Relaxed surfaces of ZnNiO2 (R-3m)

Miller indices refer to the conventional cell with roughly a = 3.0 Å, c = 14.8 Å. A slab's termination, or an adsorbate's site, needn't be the most stable one. Unless it was free, the lattice is the bulk crystal's, which may come from another functional.

A (10-14) slab (10 Ni, 20 O and 10 Zn atoms), relaxed in r2SCAN+U:
40
Lattice="2.991 0 0 0 11.9534 0 0 0 22.4568" pbc="T T F"
Zn 1.495 1.487 7.029
O 0 2.994 6.995
Ni 1.495 4.486 7.038
O 0 5.975 7.004
Zn 1.495 7.463 7.029
O 0 8.971 6.995
Ni 1.495 10.463 7.038
O 0 11.952 7.004
Ni 0 0.008 9.109
O 1.495 1.478 9.145
Zn 0 2.987 9.101
O 1.495 4.51 9.089
Ni 0 5.985 9.109
O 1.495 7.455 9.145
Zn 0 8.964 9.101
O 1.495 10.487 9.089
O 0 0.011 11.227
Ni 1.495 1.502 11.228
O 0 2.993 11.229
Zn 1.495 4.49 11.228
O 0 5.988 11.227
Ni 1.495 7.479 11.228
O 0 8.969 11.229
Zn 1.495 10.467 11.228
O 1.495 1.526 13.312
Ni 0 2.996 13.348
O 1.495 7.502 13.312
Ni 0 8.973 13.348
Zn 0 0.017 13.356
O 1.495 4.471 13.368
Zn 0 5.994 13.356
O 1.495 10.447 13.368
Zn 1.495 1.517 15.427
Ni 1.495 4.494 15.418
Zn 1.495 7.494 15.427
Ni 1.495 10.471 15.418
O 0 0.01 15.461
O 0 3.006 15.453
O 0 5.987 15.461
O 0 8.983 15.453

A (20-25) slab (20 Ni, 40 O and 20 Zn atoms), relaxed in r2SCAN+U with the first 30 atoms held:
80
Lattice="5.982 0 0 -1.4955 10.6681 0 0 0 25.8235" pbc="T T F"
Zn 1.495 9.003 10.832
Zn 4.486 9.003 10.832
O 0 10.484 11.121
O 2.991 10.484 11.121
Ni 0 1.264 11.424
Ni 2.991 1.264 11.424
O 1.495 2.712 11.727
O 4.486 2.712 11.727
Zn 0 4.193 12.016
Zn 2.991 4.193 12.016
O 1.495 5.674 12.305
O 4.486 5.674 12.305
Ni 0 7.122 12.608
Ni 2.991 7.122 12.608
O 1.495 8.57 12.912
O 4.486 8.57 12.912
Zn 0 10.051 13.201
Zn 2.991 10.051 13.201
O 0 0.864 13.489
O 2.991 0.864 13.489
Ni 1.495 2.312 13.793
Ni 4.486 2.312 13.793
O 0 3.76 14.096
O 2.991 3.76 14.096
Zn 1.495 5.241 14.385
Zn 4.486 5.241 14.385
O 0 6.722 14.674
O 2.991 6.722 14.674
Ni 1.495 8.17 14.977
Ni 4.486 8.17 14.977
O 4.487 1.066 6.989
Zn -0.107 2.299 7.288
Zn 3.097 2.299 7.288
O 1.495 3.387 7.468
O 4.485 3.834 7.646
Ni -0.02 5.139 7.946
Ni 3.005 5.14 7.945
O 1.493 6.465 8.167
O 4.477 6.571 8.208
Zn -0.001 7.977 8.491
Zn 2.994 8.005 8.506
O 1.476 9.371 8.756
O 4.513 9.416 8.773
Ni 4.49 0.226 8.873
Ni 1.496 0.144 9.116
O 0.031 1.637 9.359
O 2.959 1.625 9.355
Zn 1.496 3.11 9.631
Zn 4.486 3.14 9.663
O 0.017 4.625 9.926
O 2.97 4.621 9.925
Ni 1.494 6.085 10.25
Ni 4.485 6.094 10.254
O 0.001 7.507 10.568
O 2.988 7.504 10.567
O 0.005 9.625 15.28
O 2.986 9.625 15.279
Zn 2.992 0.435 15.548
Zn -0.001 0.43 15.562
O 1.496 1.924 15.833
O 4.486 1.922 15.832
Ni 0 3.358 16.141
Ni 2.991 3.366 16.173
O 1.556 4.824 16.531
O 4.432 4.813 16.526
Zn 2.99 6.369 16.691
O 1.515 7.817 17.037
O 4.462 7.794 17.027
Zn 0.001 6.396 17.164
Ni -0.004 9.218 17.288
Ni 2.995 9.214 17.302
O 2.989 0.022 17.646
O 4.49 10.61 17.62
Zn 1.505 1.39 17.881
Zn 4.477 1.388 17.88
O -0.001 2.729 18.163
O 2.991 2.953 18.259
Ni 1.394 4.181 18.46
Ni 4.588 4.182 18.459
O 0 5.406 18.854

A (20-25) slab (20 Ni, 40 O and 20 Zn atoms), relaxed in r2SCAN+U:
80
Lattice="5.982 0 0 -1.4955 10.6681 0 0 0 25.8235" pbc="T T F"
Zn 0.001 0.525 7.168
O 1.451 1.722 7.352
O 4.53 1.717 7.352
Ni 2.991 2.986 7.628
Ni -0.001 3.097 7.707
O 1.509 4.486 7.937
O 4.467 4.469 7.939
Zn -0.005 5.87 8.228
Zn 2.994 5.859 8.226
O 1.495 7.316 8.495
O 4.488 7.301 8.467
Ni 0.023 8.717 8.796
Ni 2.968 8.716 8.795
O 4.487 10.102 8.799
O 1.495 10.146 9.095
Zn 1.596 1.037 9.283
Zn 4.386 1.037 9.284
O 0 2.553 9.694
O 2.99 2.576 9.677
Ni 1.494 3.999 9.99
Ni 4.486 3.997 9.99
O 0.001 5.428 10.328
O 2.989 5.431 10.335
Zn 1.496 6.887 10.563
Zn 4.485 6.888 10.552
O -0.021 8.387 10.823
O 3.012 8.389 10.824
Ni 1.496 9.824 11.111
Ni 4.487 9.833 11.103
O 1.484 0.602 11.356
O 4.499 0.604 11.354
Zn 0.003 2.095 11.697
Zn 2.987 2.105 11.724
O 1.499 3.587 12.066
O 4.483 3.59 12.067
Ni 0 5.025 12.368
Ni 2.991 5.027 12.37
O 1.494 6.48 12.663
O 4.487 6.483 12.655
Zn 0 7.955 12.912
Zn 2.991 7.955 12.912
O 1.495 9.427 13.168
O 4.488 9.43 13.161
Ni 1.496 0.217 13.456
Ni 4.487 0.215 13.454
O -0.003 1.656 13.758
O 2.995 1.652 13.757
Zn 1.493 3.147 14.127
Zn 4.49 3.137 14.099
O 0.012 4.64 14.468
O 2.979 4.638 14.47
Ni 1.496 6.077 14.721
Ni 4.487 6.086 14.712
O 0.021 7.523 15
O 2.97 7.521 15
Zn 1.497 9.022 15.272
Zn 4.486 9.023 15.261
O -0.001 10.482 15.496
O 2.993 10.479 15.489
Ni 0.001 1.243 15.834
Ni 2.991 1.244 15.833
O 1.495 2.688 16.13
O 4.487 2.665 16.146
Zn -0.102 4.204 16.54
Zn 3.092 4.205 16.54
O 4.487 5.765 16.729
O 1.496 5.809 17.024
Ni -0.023 7.193 17.028
Ni 3.015 7.195 17.029
O 4.487 8.595 17.329
O 1.495 8.609 17.357
Zn 0.005 10.04 17.596
Zn 2.987 10.052 17.598
O -0.015 0.756 17.887
O 3.01 0.773 17.885
Ni 1.496 2.145 18.117
Ni 4.486 2.256 18.196
O 0.044 3.521 18.472
O 2.947 3.525 18.471
Zn 1.494 4.717 18.655
